Relaxed structures from a DFT study of the reaction Sc(cyclo[CCHCHCHCH])* → Sc* + cyclo[CCHCHCHCH]* on Al/Sc-terminated Al3Sc(111) precovered with 10.3 N per nm²

They can include metastable forms and reference structures, such as a clean host or a free molecule. Learned potentials proposed many of the starting structures, and made any amorphous part.

A slab (Al48N12Sc16), relaxed in rev-vdW-DF2 with the first 32 atoms held:
76
Lattice="11.5808 0 0 -5.7904 10.0292 0 0 0 25" pbc="T T F"
Sc 0 0 6
Al 2.895 0 6
Sc 5.79 0 6
Al 8.686 0 6
Al -1.448 2.507 6
Al 1.448 2.507 6
Al 4.343 2.507 6
Al 7.238 2.507 6
Sc -2.895 5.015 6
Al 0 5.015 6
Sc 2.895 5.015 6
Al 5.79 5.015 6
Al -4.343 7.522 6
Al -1.448 7.522 6
Al 1.448 7.522 6
Al 4.343 7.522 6
Al 1.448 0.836 8.364
Al 4.343 0.836 8.364
Al 7.238 0.836 8.364
Al 10.133 0.836 8.364
Sc 0 3.343 8.364
Al 2.895 3.343 8.364
Sc 5.79 3.343 8.364
Al 8.686 3.343 8.364
Al -1.448 5.85 8.364
Al 1.448 5.85 8.364
Al 4.343 5.85 8.364
Al 7.238 5.85 8.364
Sc -2.895 8.358 8.364
Al 0 8.358 8.364
Sc 2.895 8.358 8.364
Al 5.79 8.358 8.364
Al -4.319 9.154 10.636
Al 5.789 1.633 10.708
Al 1.5 4.144 10.702
Al -1.452 4.197 10.656
Al 7.237 4.252 10.698
Al -2.909 6.659 10.716
Al 2.823 6.694 10.733
Al -1.374 9.162 10.659
Al 4.297 9.287 10.743
Sc 2.866 1.595 10.785
Al -0.001 1.717 10.756
Sc 5.757 6.777 10.85
Al 4.403 4.131 10.905
Sc 8.699 1.779 10.964
Sc -0.047 6.609 11.026
Al 1.32 9.279 11.178
N 4.585 3.966 12.875
Al -2.56 9.629 12.943
Al -3.991 7.492 13.026
N 2.813 1.383 13.104
Sc -5.463 10.002 13.059
N 8.726 1.81 13.227
Al 1.395 2.56 13.2
Sc 2.927 5.08 13.231
N 5.846 6.84 13.178
N 1.434 9.256 13.196
Al 3.116 10.017 13.242
Sc -2.622 4.849 13.271
Al 6.01 5.016 13.276
Al 1.564 7.442 13.321
Al 4.438 2.22 13.359
N -0.061 6.538 13.399
Al -1.174 2.331 13.833
Al 7.235 2.538 13.998
Al -1.575 7.482 14.022
Al 4.481 7.686 14.051
N 7.306 4.299 14.233
N 4.569 9.489 14.202
N 1.67 3.973 14.273
Al 0.162 4.908 14.271
N 2.952 6.816 14.279
N 5.745 1.598 14.447
N -1.325 3.982 14.513
Sc 0.129 9.732 14.653
